Relaxed crystal structures

Mg3Ga2Se6 (R3), relaxed in r2SCAN+rVV10:
{"group": "R3", "cell": {"a": 7.1, "c": 19.692}, "sites": [["Mg", "9b", 0.0051, 0.3132, 0], ["Ga", "3a", 0, 0, 0.1685], ["Ga", "3a", 0, 0, 0.5043], ["Se", "3a", 0, 0, 0.2913], ["Se", "3a", 0, 0, 0.628], ["Se", "3a", 0, 0, 0.9449], ["Se", "9b", 0.0167, 0.3346, 0.1316]]}

Mg3Ga2Se6 (C2), relaxed in r2SCAN+rVV10:
{"group": "C2", "cell": {"a": 5.912, "b": 16.544, "c": 5.77, "beta": 90.07}, "sites": [["Ga", "2b", 0, 0.5, 0.5], ["Ga", "2a", 0, 0.6591, 0], ["Mg", "2b", 0, 0.1596, 0.5], ["Mg", "2a", 0, 0.3448, 0], ["Mg", "2b", 0, 0.8385, 0.5], ["Se", "4c", 0.2579, 0.0761, 0.2342], ["Se", "4c", 0.2574, 0.2468, 0.7665], ["Se", "4c", 0.2552, 0.4288, 0.2545]]}

Mg3Ga2Se6 (P1), relaxed in r2SCAN+rVV10:
{"group": "P1", "cell": {"a": 7.776, "b": 7.643, "c": 7.734, "alpha": 54.47, "beta": 53.9, "gamma": 54.21}, "sites": [["Mg", "1a", 0.0051, 0.3081, 0.6868], ["Mg", "1a", 0.6977, -0.0004, 0.3338], ["Mg", "1a", 0.4993, 0.4968, 0.5016], ["Ga", "1a", 0.3241, 0.6829, 0.0089], ["Ga", "1a", 0.1652, 0.1694, 0.1502], ["Se", "1a", 0.3062, 0.293, 0.276], ["Se", "1a", 0.6177, 0.6268, 0.647], ["Se", "1a", 0.969, 0.9173, 0.9661], ["Se", "1a", 0.1149, 0.4649, 0.8055], ["Se", "1a", 0.829, 0.1122, 0.4737], ["Se", "1a", 0.4719, 0.8049, 0.1054]]}

AgMg2AlSe4 (Pmn21), relaxed in r2SCAN+rVV10:
{"group": "Pmn2_1", "cell": {"a": 8.404, "b": 7.077, "c": 6.788}, "sites": [["Ag", "2a", 0, 0.8403, 0], ["Al", "2a", 0, 0.1764, 0.4974], ["Mg", "4b", 0.2519, 0.3276, -0.0011], ["Se", "2a", 0, 0.8552, 0.3904], ["Se", "2a", 0, 0.188, 0.8489], ["Se", "4b", 0.2336, 0.3292, 0.377]]}
